Relaxed point defects in Ag3SbSe4 (I-42m)

Each is one defect in a periodic cell, named by the atoms that it adds and removes. Nearby atoms may have rearranged, and its site needn't be the most stable one. Unless it was free, the lattice is the bulk crystal's, which may come from another functional.

One interstitial B atom (Ag18BSb6Se24, charge +3), loosely relaxed in r2SCAN:
49
Lattice="3.0379 -9.1136 -5.9952 3.0379 9.1136 -5.9952 9.1136 -3.0379 5.9952" pbc="T T T"
Ag 8.488 -0.1 -9.219
Ag 6.797 -3 -8.43
Se 10.539 -1.08 -7.616
Se 4.712 -1.634 -7.547
Se 4.669 4.616 -7.528
Se 7.949 -4.957 -7.304
Se 7.561 1.431 -7.339
Ag 3.521 2.771 -6.186
Ag 9.22 -2.816 -6.144
Sb 6.069 -6.054 -5.95
Sb 6.055 -0.101 -5.999
Ag 9.102 3.071 -5.929
Sb 6.056 6.025 -5.924
Se 4.261 7.32 -4.676
Se 4.6 -4.531 -4.571
Se 10.693 -4.453 -4.518
Se 7.45 -1.63 -4.53
Se 13.693 -1.213 -4.474
Se 4.432 1.089 -4.459
Se 10.769 1.608 -4.469
Se 7.56 4.618 -4.413
Se 7.252 -7.554 -4.288
Ag 5.675 3.094 -3.574
Ag 8.988 0.095 -3.478
Ag 12.748 -3.282 -3.382
Ag 9.178 -6.168 -3.268
Ag 3.282 -6.021 -2.882
Ag 6.188 -3.306 -2.926
Ag 3.032 -0.185 -2.523
Ag 8.652 5.987 -2.477
Se 10.595 4.542 -1.593
Se 7.786 -4.679 -1.477
Se 1.572 1.623 -1.469
Se 10.53 -7.463 -1.432
Se 4.648 -1.783 -1.375
Se 10.278 -1.221 -1.276
Se 7.832 1.255 -1.24
Ag 11.947 -11.956 -0.08
B 9.095 0.037 -0.056
Sb 9.063 3.23 -0.055
Sb 9.095 -9.005 -0.011
Ag 12.117 -5.977 0.024
Sb 9.106 -3.14 0.024
Ag 5.594 0.206 0.002
Se 10.347 1.299 1.078
Se 7.912 -1.168 1.204
Se 10.686 -4.365 1.563
Ag 9.293 -6.004 2.975
Ag 9.178 0.258 3.267

One interstitial N atom (Ag18NSb6Se24, charge -3), loosely relaxed in r2SCAN:
49
Lattice="3.0379 -9.1136 -5.9952 3.0379 9.1136 -5.9952 9.1136 -3.0379 5.9952" pbc="T T T"
Ag 6.112 2.628 -9.058
Ag 9.073 0.118 -8.866
Se 4.938 4.745 -7.73
Se 7.329 -4.525 -7.591
Se 10.755 -1.26 -7.418
Se 7.505 1.444 -7.215
Ag 8.722 -2.602 -6.362
Ag 3.88 2.773 -6.379
Sb 5.972 -6.023 -6.041
Sb 5.916 -0.184 -5.948
Ag 14.939 -2.829 -5.846
Ag 9.022 3.004 -5.705
Se 10.275 -4.373 -5.08
Se 4.674 7.668 -4.554
Se 7.433 -7.407 -4.483
Se 4.447 -4.638 -4.524
Se 7.542 -1.386 -4.361
Se 7.549 4.768 -4.356
Se 13.255 -1.459 -4.344
Se 10.533 1.348 -4.311
Se 4.81 1.471 -4.327
Ag 3.099 5.804 -3.67
N 12.558 -6.42 -3.177
Ag 9.122 -5.722 -3.199
Ag 11.478 -3.185 -3.202
Ag 2.973 0.055 -3.079
Ag 6.092 -3.147 -3.044
Ag 11.909 2.904 -2.746
Ag 6.232 3.151 -2.726
Ag 9.056 -0.072 -2.609
Ag 9.184 6.022 -2.595
Se 11.086 -7.22 -2.267
Se 13.242 -4.925 -2.243
Se 4.572 -1.518 -1.503
Se 7.546 -4.647 -1.368
Se 1.458 1.533 -1.426
Se 10.626 -1.719 -1.271
Se 7.667 1.616 -1.216
Se 10.554 4.401 -1.125
Sb 9.192 -8.809 0.049
Ag 12.066 -5.979 0.013
Sb 3.116 -2.94 0.01
Sb 9.035 -3.157 0.07
Ag 6.025 0.039 0.062
Sb 9.144 2.915 0.574
Se 11.007 1.035 0.79
Se 10.445 -4.626 1.608
Se 7.571 -1.721 1.561
Ag 9.472 -0.189 2.533

One interstitial N atom (Ag18NSb6Se24, charge -1), loosely relaxed in r2SCAN:
49
Lattice="3.0379 -9.1136 -5.9952 3.0379 9.1136 -5.9952 9.1136 -3.0379 5.9952" pbc="T T T"
Ag 6.21 -3.212 -8.926
Ag 8.887 -0.218 -8.834
Se 7.693 -4.824 -7.51
Se 4.637 -1.637 -7.513
Se 10.715 -1.523 -7.544
Se 4.661 4.639 -7.477
N 7.421 0.635 -7.378
Se 7.469 2.444 -7.399
Ag 9.152 -3.082 -6.058
Sb 6.184 -0.206 -6.057
Sb 6.066 -6.088 -6.019
Sb 12.025 0.058 -6.016
Ag 9.057 3.303 -5.528
Se 4.687 -4.387 -4.749
Se 4.792 1.505 -4.726
Se 4.421 7.576 -4.566
Se 10.68 -4.657 -4.48
Se 7.573 -1.665 -4.459
Se 13.53 -1.369 -4.506
Se 7.306 -7.613 -4.406
Se 10.63 1.539 -4.422
Se 7.437 4.92 -4.232
Ag 2.982 -5.789 -3.383
Ag 3.243 0.085 -3.181
Ag 8.985 -6.115 -3.06
Ag 6.288 2.849 -3.081
Ag 12.269 -3.133 -2.997
Ag 9.1 -0.098 -3.034
Ag 6.117 -3.201 -2.844
Se 1.661 1.511 -1.553
Se 10.515 -7.691 -1.549
Se 4.52 -1.573 -1.525
Se 10.696 -1.596 -1.539
Se 7.702 1.464 -1.404
Se 10.587 4.47 -1.418
Se 7.645 -4.639 -1.315
Ag 11.911 -6.004 -0.094
Sb 9.159 -3.005 -0.054
Ag 12.146 0.043 -0.063
Ag 12.09 -11.971 -0.032
Sb 2.986 -2.917 0.023
Ag 5.885 0.092 0.026
Sb 9.114 3.008 0.041
Se 7.688 -1.471 1.362
Se 10.572 -4.426 1.545
Se 10.592 1.55 1.499
Ag 9.174 -6.076 3.045
Ag 6.352 -2.942 3.005
Ag 9.147 -0.049 3.035

One interstitial N atom (Ag18NSb6Se24, charge +1), loosely relaxed in r2SCAN:
49
Lattice="3.0379 -9.1136 -5.9952 3.0379 9.1136 -5.9952 9.1136 -3.0379 5.9952" pbc="T T T"
Ag 6.093 0.003 -11.954
Ag 6.081 -3.176 -9.079
Ag 8.842 -0.01 -8.687
Se 7.546 -4.707 -7.484
Se 4.598 -1.649 -7.539
Se 10.67 -1.496 -7.508
Se 4.492 4.785 -7.466
N 7.402 0.845 -7.26
Se 7.216 2.595 -7.083
Sb 6.075 -6.148 -6.001
Ag 9.196 -3.178 -6.042
Sb 6.078 -0.241 -6.036
Sb 12.131 -0.023 -6.029
Ag 3.125 2.983 -6.043
Se 4.721 -4.545 -4.562
Se 7.58 -1.636 -4.556
Se 4.798 1.465 -4.628
Se 10.748 -4.692 -4.503
Se 13.624 -1.419 -4.502
Se 10.621 1.391 -4.525
Se 7.522 4.654 -4.48
Se 4.622 7.518 -4.455
Se 7.336 -7.664 -4.402
Ag 9.095 -6.224 -3.15
Ag 2.816 -5.622 -3.225
Ag 3.132 0.13 -3.141
Ag 12.23 -3.093 -3.003
Ag 9.023 -0.102 -3.017
Ag 6.149 3.001 -2.954
Ag 6.097 -3.058 -2.873
Se 7.84 -4.485 -1.554
Se 10.555 -7.683 -1.496
Se 10.667 -1.566 -1.543
Se 4.507 -1.505 -1.521
Se 1.595 1.509 -1.498
Se 7.672 1.511 -1.463
Se 10.611 4.487 -1.45
Ag 12.098 -6.137 0.008
Sb 9.194 -2.971 -0.038
Sb 3.059 -2.936 -0.017
Ag 5.99 0.068 0.048
Sb 9.15 2.976 -0.006
Ag 6.389 -5.753 0.217
Se 7.67 -1.552 1.424
Se 10.577 1.455 1.434
Se 10.624 -4.445 1.459
Ag 9.001 -5.994 2.826
Ag 6.157 -3.023 2.978
Ag 9.112 -0.052 3.037

One interstitial N atom (Ag18NSb6Se24, charge -2, atomic moments summing to 0.7 μB), loosely relaxed in r2SCAN:
49
Lattice="3.0379 -9.1136 -5.9952 3.0379 9.1136 -5.9952 9.1136 -3.0379 5.9952" pbc="T T T"
Ag 6.048 -3.08 -9.121
Ag 9.16 -0.225 -8.822
Se 7.55 1.56 -7.681
Se 4.714 -1.308 -7.638
Se 4.576 4.628 -7.626
Se 7.391 -4.711 -7.529
Se 10.292 -1.817 -7.083
Sb 6.122 0.154 -6.111
Sb 6.176 -6.328 -5.909
Ag 8.64 -3.356 -5.679
Ag 3.551 -2.525 -5.628
Se 13.549 -1.455 -4.87
Se 10.733 1.399 -4.77
Se 7.489 4.512 -4.726
Se 4.715 -4.671 -4.565
Se 4.604 1.529 -4.604
Se 4.599 7.572 -4.623
Se 10.662 -4.742 -4.539
Se 7.419 -1.303 -4.481
Se 8.281 -8.09 -3.766
Ag 2.905 -6.103 -3.281
Ag 12.185 -3.008 -3.283
Ag 9.296 0 -3.125
Ag 6.05 -3.047 -3.033
Ag 2.946 0.178 -2.974
Ag 6.075 3.035 -2.963
N 9.613 -9.087 -2.808
Ag 8.589 5.921 -2.814
Ag 11.934 -8.608 -2.668
Ag 9.473 -6.009 -2.577
Se 7.751 -4.371 -1.586
Se 10.649 -1.667 -1.602
Se 4.448 -1.539 -1.556
Se 7.638 1.426 -1.552
Se 1.432 1.772 -1.575
Se 10.47 4.376 -1.623
Se 10.915 -7.21 -0.756
Sb 9.093 -9.133 -0.514
Ag 6.237 -6.07 -0.214
Ag 12.11 -0.006 -0.162
Sb 2.981 -3.049 -0.105
Ag 6.113 -0.165 -0.068
Sb 9.064 2.94 -0.073
Sb 9.026 -2.823 0.061
Se 10.498 1.474 1.433
Se 10.573 -4.376 1.461
Se 7.242 -1.416 2.12
Ag 9.062 -6.093 2.761
Ag 9.091 -3.09 5.766

One interstitial N atom (Ag18NSb6Se24, atomic moments summing to 0.7 μB), loosely relaxed in r2SCAN:
49
Lattice="3.0379 -9.1136 -5.9952 3.0379 9.1136 -5.9952 9.1136 -3.0379 5.9952" pbc="T T T"
Ag 6.106 -3.203 -9.028
Ag 8.863 -0.071 -8.716
Se 7.601 -4.752 -7.5
Se 4.582 -1.673 -7.531
Se 10.689 -1.49 -7.495
Se 4.546 4.76 -7.482
N 7.384 0.721 -7.288
Se 7.196 2.498 -7.132
Ag 3.036 -9.071 -5.964
Sb 6.068 -6.114 -6.001
Ag 9.178 -3.144 -6.044
Sb 6.096 -0.276 -6.03
Sb 12.097 0.004 -6.007
Ag 3.129 2.997 -6.047
Se 4.721 -4.481 -4.614
Se 4.792 1.452 -4.634
Se 10.734 -4.683 -4.513
Se 7.591 -1.651 -4.503
Se 13.587 -1.402 -4.499
Se 10.647 1.473 -4.512
Se 4.556 7.535 -4.473
Se 7.321 -7.644 -4.404
Se 7.515 4.765 -4.423
Ag 2.886 -5.692 -3.283
Ag 9.093 -6.211 -3.143
Ag 3.149 0.108 -3.123
Ag 12.238 -3.113 -2.998
Ag 9.074 -0.067 -3.039
Ag 6.203 2.975 -3.014
Ag 6.09 -3.071 -2.84
Se 10.54 -7.7 -1.508
Se 7.817 -4.509 -1.52
Se 10.675 -1.565 -1.549
Se 4.495 -1.517 -1.495
Se 1.599 1.523 -1.5
Se 7.68 1.504 -1.452
Se 10.599 4.502 -1.451
Sb 9.189 -2.973 -0.052
Ag 12.025 -6.129 -0.009
Sb 3.019 -2.941 0.008
Ag 5.965 0.085 0.048
Sb 9.154 2.991 -0.008
Ag 6.283 -5.762 0.2
Se 7.676 -1.536 1.406
Se 10.59 1.473 1.431
Se 10.617 -4.426 1.463
Ag 9.084 -5.996 2.898
Ag 6.194 -2.981 3.002
Ag 9.124 -0.045 3.022

One interstitial Li atom (Ag18LiSb6Se24, charge -1), loosely relaxed in r2SCAN:
49
Lattice="3.0379 -9.1136 -5.9952 3.0379 9.1136 -5.9952 9.1136 -3.0379 5.9952" pbc="T T T"
Ag 6.099 -3.05 -9.055
Ag 9.132 0.019 -8.951
Ag 6.106 3.062 -8.905
Se 7.516 -4.619 -7.523
Se 4.665 -1.492 -7.514
Se 7.606 1.5 -7.402
Se 4.624 4.618 -7.383
Se 10.73 -1.414 -7.347
Ag 3.083 -9.022 -5.956
Sb 5.99 -6.06 -5.99
Ag 9.004 -3.087 -6.008
Sb 6.083 0.016 -6.008
Sb 12.186 0.075 -5.808
Se 7.582 -7.648 -4.585
Se 10.699 -4.553 -4.542
Se 4.47 -4.54 -4.537
Se 7.555 -1.429 -4.52
Se 4.614 1.464 -4.528
Se 7.544 4.633 -4.491
Se 4.624 7.587 -4.5
Se 13.66 -1.469 -4.409
Se 10.639 1.519 -4.38
Ag 9.106 -6.09 -3.14
Ag 6.108 -3.097 -3.09
Ag 3.003 -0.028 -3.069
Li 9.085 -9.126 -3.028
Ag 12.185 -3.079 -2.959
Ag 6.062 3.048 -3.013
Ag 9.109 6.074 -2.951
Ag 9.094 -0.032 -2.909
Ag 12.195 3.059 -2.909
Se 7.651 -4.565 -1.56
Se 4.51 -1.613 -1.586
Se 1.535 1.555 -1.568
Se 10.556 -7.674 -1.524
Se 10.604 -1.614 -1.502
Se 7.62 1.594 -1.51
Se 10.621 4.558 -1.419
Ag 12.16 -6.052 -0.1
Ag 6.047 -0.044 -0.136
Sb 9.112 -3.106 0.009
Sb 3.074 -2.981 0.009
Ag 12.105 -0.035 -0.024
Sb 9.1 3.068 -0.029
Ag 6.146 -6.003 0.06
Se 10.632 -4.631 1.45
Se 7.529 -1.533 1.441
Se 10.57 1.604 1.444
Ag 9.114 -0.026 2.889

One interstitial Li atom (Ag18LiSb6Se24, atomic moments summing to 0.7 μB), relaxed in r2SCAN:
49
Lattice="3.0379 -9.1136 -5.9952 3.0379 9.1136 -5.9952 9.1136 -3.0379 5.9952" pbc="T T T"
Ag 6.097 -3.039 -9.058
Ag 9.12 0.032 -8.948
Ag 6.104 3.055 -8.914
Se 7.532 -4.621 -7.532
Se 4.662 -1.485 -7.502
Se 10.727 -1.419 -7.389
Se 7.583 1.492 -7.405
Se 4.621 4.618 -7.409
Ag 3.063 -9.059 -5.963
Sb 6.011 -6.049 -6.036
Ag 9.016 -3.082 -5.994
Sb 6.077 0.008 -5.995
Sb 12.166 0.053 -5.835
Se 7.539 -7.592 -4.587
Se 4.528 -4.586 -4.536
Se 10.692 -4.57 -4.532
Se 7.553 -1.435 -4.515
Se 4.603 1.454 -4.528
Se 7.542 4.649 -4.497
Se 4.639 7.579 -4.504
Se 13.651 -1.45 -4.436
Se 10.659 1.506 -4.407
Li 9.09 -9.123 -3.065
Ag 9.097 -6.087 -3.102
Ag 6.103 -3.085 -3.07
Ag 12.194 -3.074 -2.981
Ag 3.013 -0.028 -3.042
Ag 6.069 3.04 -3.044
Ag 9.124 6.064 -2.953
Ag 9.096 -0.021 -2.924
Ag 12.187 3.059 -2.925
Se 4.512 -1.608 -1.555
Se 10.55 -7.678 -1.495
Se 7.643 -4.552 -1.536
Se 10.608 -1.606 -1.503
Se 1.544 1.551 -1.539
Se 7.628 1.603 -1.506
Se 10.607 4.53 -1.423
Ag 6.061 -0.026 -0.107
Ag 12.172 -6.042 -0.05
Sb 9.124 -3.091 -0.031
Sb 3.061 -2.994 0.002
Ag 12.112 -0.013 -0.014
Sb 9.094 3.057 -0.012
Ag 6.119 -6.02 0.054
Se 7.586 -1.572 1.435
Se 10.594 -4.572 1.455
Se 10.558 1.597 1.462
Ag 9.114 -0.029 2.925

One interstitial Li atom (Ag48LiSb16Se64, charge +1), relaxed in r2SCAN:
129
Lattice="0 -12.1514 -11.9903 -12.1514 0 -11.9903 12.1514 0 -11.9903" pbc="T T T"
Se 1.464 -10.686 -31.472
Sb 0.006 -12.147 -29.998
Ag -3.031 -9.101 -29.955
Ag 3.038 -9.115 -29.956
Se -1.467 -10.697 -28.521
Se 4.615 -10.687 -28.513
Se 1.476 -7.517 -28.524
Ag -6.096 -9.146 -26.986
Ag 0.046 -9.121 -27.042
Se -4.522 -10.654 -25.502
Se 1.561 -10.579 -25.47
Se 7.639 -10.555 -25.479
Se 4.496 -7.642 -25.468
Se 1.572 -4.482 -25.498
Se -1.601 -7.687 -25.416
Ag 6.041 -12.084 -23.964
Sb -3.041 -9.271 -24
Sb 3.027 -9.108 -24.011
Li -3.029 -6.069 -23.996
Ag 6.077 -6.072 -23.955
Ag 0.102 -6.047 -23.94
Se -4.472 -7.673 -22.579
Se -1.619 -4.461 -22.556
Se -7.639 -10.564 -22.517
Se -1.556 -10.636 -22.481
Se 10.58 -10.551 -22.516
Se 4.474 -10.544 -22.507
Se 1.575 -7.671 -22.493
Se 7.652 -7.648 -22.52
Se 4.497 -4.496 -22.519
Se 1.562 -1.57 -22.523
Ag -9.114 -12.147 -21.002
Ag 9.123 -12.089 -20.966
Ag -6.107 -9.109 -20.954
Ag 0.007 -9.134 -20.969
Ag 6.075 -9.095 -21
Ag 3.048 -6.072 -20.998
Ag 6.075 -3.042 -20.984
Ag -3.052 -6.082 -20.938
Ag 0.043 -3.017 -20.948
Se -4.605 -10.691 -19.476
Se 1.477 -10.698 -19.473
Se 7.522 -10.66 -19.465
Se -7.552 -7.523 -19.473
Se -1.454 -7.544 -19.478
Se 4.613 -7.536 -19.469
Se 10.686 -7.531 -19.48
Se -4.626 -4.594 -19.479
Se 1.477 -4.62 -19.475
Se 7.546 -4.615 -19.475
Se 4.612 -1.457 -19.48
Se -1.475 -1.447 -19.472
Sb -6.083 -12.145 -18.009
Sb 0 -12.147 -18.007
Sb 6.073 -12.145 -18.006
Ag -3.048 -9.105 -17.961
Ag 3.039 -9.113 -17.958
Sb -6.076 -6.073 -18.004
Sb 0.001 -6.068 -18.004
Sb 6.074 -6.07 -18.008
Ag -9.116 -3.035 -17.956
Ag -3.033 -3.037 -17.956
Ag 3.038 -3.032 -17.963
Ag 9.109 -3.039 -17.961
Se -1.441 -10.66 -16.537
Se 4.603 -10.703 -16.523
Se 7.51 -7.555 -16.518
Se -4.612 -7.525 -16.525
Se 1.456 -7.535 -16.533
Se -7.531 -4.608 -16.528
Se -1.463 -4.615 -16.522
Se 4.602 -4.625 -16.528
Se 10.708 -4.6 -16.521
Se -4.635 -1.477 -16.536
Se 1.461 -1.456 -16.526
Se 7.544 -1.442 -16.532
Ag 9.134 -6.106 -15.076
Ag -3.052 -12.082 -15.039
Ag -6.086 -9.093 -15.011
Ag 0 -9.096 -14.991
Ag -9.099 -6.069 -15.002
Ag -3.037 -6.074 -14.992
Ag 3.019 -6.072 -15.001
Ag -6.078 -3.04 -14.99
Ag 0.004 -3.039 -15.009
Ag 6.035 -3.022 -15.049
Ag -3.021 -0.056 -15.038
Ag -9.113 -0.001 -14.986
Ag 3.04 0 -15
Se 1.601 -10.546 -13.49
Se -1.574 -7.642 -13.479
Se 4.507 -7.649 -13.502
Se -4.502 -4.501 -13.48
Se 1.575 -4.499 -13.478
Se 7.714 -4.46 -13.457
Se -7.669 -1.591 -13.484
Se -1.565 -1.584 -13.483
Se 4.519 -1.569 -13.479
Se 10.601 -1.485 -13.511
Ag 0.035 -12.083 -11.96
Sb -3.04 -9.104 -12.014
Sb 3.051 -9.097 -12.002
Ag -0.006 -6.072 -11.964
Ag 5.983 -6.039 -11.988
Sb -9.124 -3.039 -12.001
Sb -3.037 -3.038 -12.012
Sb 3.043 -3.033 -12.021
Sb 9.116 -2.867 -12.012
Ag -6.114 -0.046 -11.953
Ag 0.022 -0.043 -11.969
Se 1.582 -7.643 -10.53
Se -1.578 -4.495 -10.53
Se 4.496 -4.469 -10.502
Se -4.505 -1.59 -10.526
Se 1.597 -1.593 -10.521
Se 7.623 -1.501 -10.502
Ag 0.01 -9.1 -8.999
Ag -3.04 -6.073 -9.015
Ag 3.026 -6.072 -9.004
Ag 0.001 -3.043 -9.013
Ag 6.068 -3 -8.984
Ag -3.053 -0.056 -8.97
Ag 3.038 0.001 -9.012
Se 1.462 -4.603 -7.481
Se -1.447 -1.484 -7.474
Se 4.597 -1.448 -7.478
Sb 0.001 -6.073 -6.023
Se 1.468 -1.443 -4.534
Ag 0 -3.003 -3.018

One interstitial Cu atom (Ag18CuSb6Se24, charge +1), loosely relaxed in r2SCAN:
49
Lattice="3.0379 -9.1136 -5.9952 3.0379 9.1136 -5.9952 9.1136 -3.0379 5.9952" pbc="T T T"
Ag 8.993 -0.013 -9.091
Ag 6.063 -3.096 -8.927
Ag 6.096 3.03 -8.936
Se 4.61 -1.457 -7.471
Se 10.614 -1.353 -7.486
Se 7.556 1.451 -7.451
Se 4.598 4.602 -7.466
Se 7.597 -4.604 -7.439
Sb 6.082 -6.036 -5.994
Ag 3.079 -3.053 -5.995
Ag 9.081 -2.92 -5.976
Sb 6.058 0.023 -5.991
Sb 6.041 6.054 -5.968
Se 7.493 -7.504 -4.482
Se 4.61 -4.62 -4.503
Se 10.683 -4.479 -4.509
Se 7.498 -1.401 -4.467
Se 13.642 -1.403 -4.525
Se 4.595 1.476 -4.513
Se 10.69 1.486 -4.517
Se 7.559 4.621 -4.503
Se 4.515 7.489 -4.538
Ag 9.17 -6.069 -3.085
Ag 6.161 -3.114 -3.009
Ag 12.231 -2.991 -2.997
Ag 3.113 -0.063 -2.997
Ag 9.113 0.049 -2.989
Ag 6.059 3.049 -3.022
Ag 8.954 6.053 -2.823
Se 10.716 4.595 -1.588
Se 10.562 -7.609 -1.462
Se 7.698 -4.567 -1.495
Se 4.507 -1.693 -1.5
Se 10.573 -1.572 -1.505
Se 1.674 1.553 -1.505
Se 7.71 1.622 -1.369
Sb 9.153 3.305 -0.056
Ag 12.158 -12.046 -0.034
Sb 9.103 -9.088 0.003
Ag 6.062 -6.057 -0.012
Sb 9.161 -3.091 -0.048
Ag 5.85 -0.058 0.042
Ag 12.139 -0.007 -0.024
Cu 8.448 0.4 0.604
Se 10.443 1.625 1.392
Se 10.627 -4.491 1.46
Se 7.652 -1.658 1.476
Ag 9.191 -6.102 2.936
Ag 9.093 -0.057 3.166

One interstitial Cu atom (Ag18CuSb6Se24, charge -1), loosely relaxed in r2SCAN:
49
Lattice="3.0379 -9.1136 -5.9952 3.0379 9.1136 -5.9952 9.1136 -3.0379 5.9952" pbc="T T T"
Ag 6.101 -3.083 -9.233
Se 4.786 -1.484 -7.56
Se 7.378 -4.611 -7.508
Se 7.639 1.523 -7.414
Se 4.606 4.633 -7.334
Se 10.733 -1.433 -7.156
Ag 3.16 -2.92 -6.057
Sb 6.127 0.031 -6.01
Ag 3.156 -8.96 -5.932
Sb 6.061 -6.192 -5.91
Ag 8.85 -3.241 -5.856
Sb 12.194 0.058 -5.673
Se 7.883 -8.012 -4.639
Se 4.516 -4.581 -4.605
Se 10.666 -4.617 -4.492
Se 7.568 -1.397 -4.471
Se 4.613 1.424 -4.527
Se 7.589 4.71 -4.529
Se 4.715 7.624 -4.498
Se 13.668 -1.469 -4.301
Se 10.652 1.504 -4.297
Ag 9.088 -6.267 -3.134
Ag 6.236 -3.25 -3.126
Ag 5.901 3.243 -3.146
Ag 2.885 0.033 -3.045
Cu 8.989 -9.253 -2.903
Ag 6.194 -9.068 -2.888
Ag 3.1 -5.964 -2.884
Ag 12.149 -3.143 -2.919
Ag 9.135 -0.114 -2.785
Se 4.451 -1.727 -1.81
Se 7.702 1.836 -1.77
Se 7.785 -4.612 -1.551
Se 1.483 1.667 -1.596
Se 10.599 -1.709 -1.397
Se 10.644 4.633 -1.391
Se 10.535 -7.705 -1.331
Ag 6.095 0.025 -0.79
Sb 9.093 3.116 -0.059
Ag 6.201 -5.987 0.048
Sb 3.109 -2.945 -0.035
Ag 12.086 -0.038 0.012
Sb 9.004 -3.059 0.148
Se 10.617 -4.63 1.405
Se 7.183 -1.244 1.35
Se 10.455 1.57 1.432
Ag 8.925 -0.041 2.889
Ag 9.17 -5.996 3.117
Ag 6.103 -2.957 3.077

One interstitial Cu atom (Ag18CuSb6Se24, atomic moments summing to 0.7 μB), relaxed in r2SCAN:
49
Lattice="3.0379 -9.1136 -5.9952 3.0379 9.1136 -5.9952 9.1136 -3.0379 5.9952" pbc="T T T"
Ag 5.901 -3.214 -9.084
Ag 6.04 3.087 -8.969
Se 4.65 -1.376 -7.632
Se 7.472 -4.593 -7.493
Se 10.577 -1.327 -7.46
Se 7.561 1.546 -7.478
Se 4.616 4.673 -7.415
Ag 3.133 -2.904 -6.117
Sb 6.025 0.107 -6.071
Ag 15.147 -3.001 -5.972
Ag 8.929 -2.908 -6.05
Sb 6.079 -6.025 -5.917
Se 10.657 -4.417 -4.65
Se 4.526 -4.547 -4.555
Se 13.592 -1.371 -4.555
Se 4.551 1.575 -4.617
Se 10.669 1.568 -4.569
Se 7.544 4.637 -4.561
Se 7.385 -1.376 -4.518
Se 4.523 7.458 -4.462
Se 7.551 -7.431 -4.396
Ag 3.324 -0.245 -3.199
Ag 5.958 -9.074 -3.104
Ag 9.44 -6.147 -3.099
Ag 9.061 0.062 -3.118
Ag 6.018 3.117 -3.068
Ag 6.123 -3.148 -2.961
Ag 12.117 -2.933 -3.024
Ag 8.905 6.064 -2.838
Se 7.85 -4.575 -1.637
Se 10.557 -1.442 -1.567
Se 7.614 1.665 -1.58
Se 10.635 4.53 -1.561
Se 10.791 -7.758 -1.532
Se 4.679 -1.565 -1.394
Se 2.001 1.229 -1.323
Ag 6.142 -5.903 -0.136
Sb 9.039 3.192 -0.122
Sb 9.072 -9.03 -0.025
Sb 3.064 -2.951 0.007
Sb 9.124 -2.964 -0.022
Ag 12.009 0.133 -0.031
Ag 6.124 0.218 0.101
Se 10.642 -4.534 1.412
Se 10.209 1.569 1.471
Se 7.436 -1.511 1.623
Cu 8.06 0.746 2.11
Ag 9.216 -6.089 2.937
Ag 8.915 -1.064 3.791

One interstitial Fe atom (Ag18FeSb6Se24, charge +2, atomic moments summing to 3.7 μB), relaxed in r2SCAN:
49
Lattice="3.0379 -9.1136 -5.9952 3.0379 9.1136 -5.9952 9.1136 -3.0379 5.9952" pbc="T T T"
Ag 8.911 0.048 -9.112
Ag 6.093 -3.006 -8.864
Se 7.618 -4.587 -7.452
Se 4.518 -1.417 -7.469
Se 10.561 -1.284 -7.512
Se 7.506 1.468 -7.435
Se 4.611 4.599 -7.441
Ag 3.075 -8.924 -6.024
Sb 6.088 -6.027 -6.027
Ag 3.075 -3.117 -6.024
Ag 9.08 -2.865 -5.991
Sb 6.013 0.03 -5.991
Ag 3.079 3.034 -5.971
Ag 9.052 2.995 -5.94
Sb 6.037 6.063 -5.932
Se 4.478 7.511 -4.556
Se 7.467 -7.555 -4.548
Se 4.627 -4.617 -4.518
Se 7.417 -1.444 -4.478
Se 13.631 -1.357 -4.531
Se 4.546 1.428 -4.461
Se 10.693 1.487 -4.477
Se 7.6 4.669 -4.471
Se 10.582 -4.372 -4.411
Ag 9.101 -6.104 -3.147
Ag 9.025 0.051 -3.07
Ag 6.009 3.095 -3.108
Ag 3.061 -6.045 -2.963
Ag 12.215 -2.88 -2.984
Ag 3.027 -0.101 -2.953
Ag 6.081 -3.108 -2.937
Ag 12.145 3.01 -2.925
Ag 8.964 6.161 -2.821
Se 1.631 1.629 -1.557
Se 10.696 4.7 -1.565
Se 10.521 -7.594 -1.498
Se 7.608 -4.663 -1.512
Se 4.486 -1.654 -1.445
Se 10.412 -1.52 -1.354
Se 7.724 1.631 -1.346
Sb 9.079 -9.071 -0.013
Sb 9.081 -3.314 0.024
Ag 5.981 0.002 -0.022
Fe 9.079 0.073 0.011
Sb 9.069 3.482 -0.022
Se 10.425 1.687 1.316
Se 7.756 -1.507 1.383
Se 10.623 -4.62 1.52
Ag 9.126 0.099 3.058

One interstitial Fe atom (Ag18FeSb6Se24, charge +4, atomic moments summing to 2.2 μB), loosely relaxed in r2SCAN:
49
Lattice="3.0379 -9.1136 -5.9952 3.0379 9.1136 -5.9952 9.1136 -3.0379 5.9952" pbc="T T T"
Ag 6.053 0.08 -11.907
Ag 6.024 -3.114 -9.115
Ag 8.911 0.052 -8.837
Se 10.717 -1.436 -7.64
Se 7.455 -4.667 -7.471
Se 4.658 -1.51 -7.526
Se 4.602 4.641 -7.538
Se 7.502 1.602 -7.387
Ag 3.093 3.079 -6.059
Sb 6.077 -6.219 -6.002
Ag 9.008 -3.114 -6.004
Sb 6.087 -0.012 -5.998
Ag 3.2 -2.917 -5.867
Se 10.679 -4.591 -4.557
Se 4.547 1.412 -4.574
Se 7.488 4.584 -4.569
Se 4.68 -4.671 -4.519
Se 7.601 -1.448 -4.525
Se 10.662 1.449 -4.499
Se 4.617 7.546 -4.481
Se 13.571 -1.429 -4.449
Se 7.706 -7.645 -4.327
Ag 5.925 3.065 -3.081
Ag 3.049 -6.033 -3.023
Ag 12.178 -3.101 -2.992
Ag 6.114 -3.011 -3.047
Ag 3.022 -0.052 -2.998
Ag 9.287 -6.085 -2.908
Ag 9.196 -0.082 -2.912
Ag 9.117 5.82 -2.948
Se 7.67 1.657 -1.691
Se 7.667 -4.509 -1.548
Se 10.64 -1.632 -1.465
Se 4.578 -1.536 -1.467
Se 1.515 1.505 -1.516
Se 10.661 4.477 -1.398
Se 10.676 -7.534 -1.281
Ag 6.241 0.194 -0.163
Sb 9.127 -9.073 0.019
Ag 6.2 -5.999 0.026
Sb 3.028 -3.004 -0.048
Sb 9.039 -2.996 -0.015
Sb 9.088 3.018 -0.027
Se 10.533 -4.477 1.425
Se 10.514 1.483 1.424
Se 7.456 -1.383 1.666
Fe 5.033 -0.984 1.933
Ag 9.106 -6.051 2.944
Ag 9.068 0.112 3.148
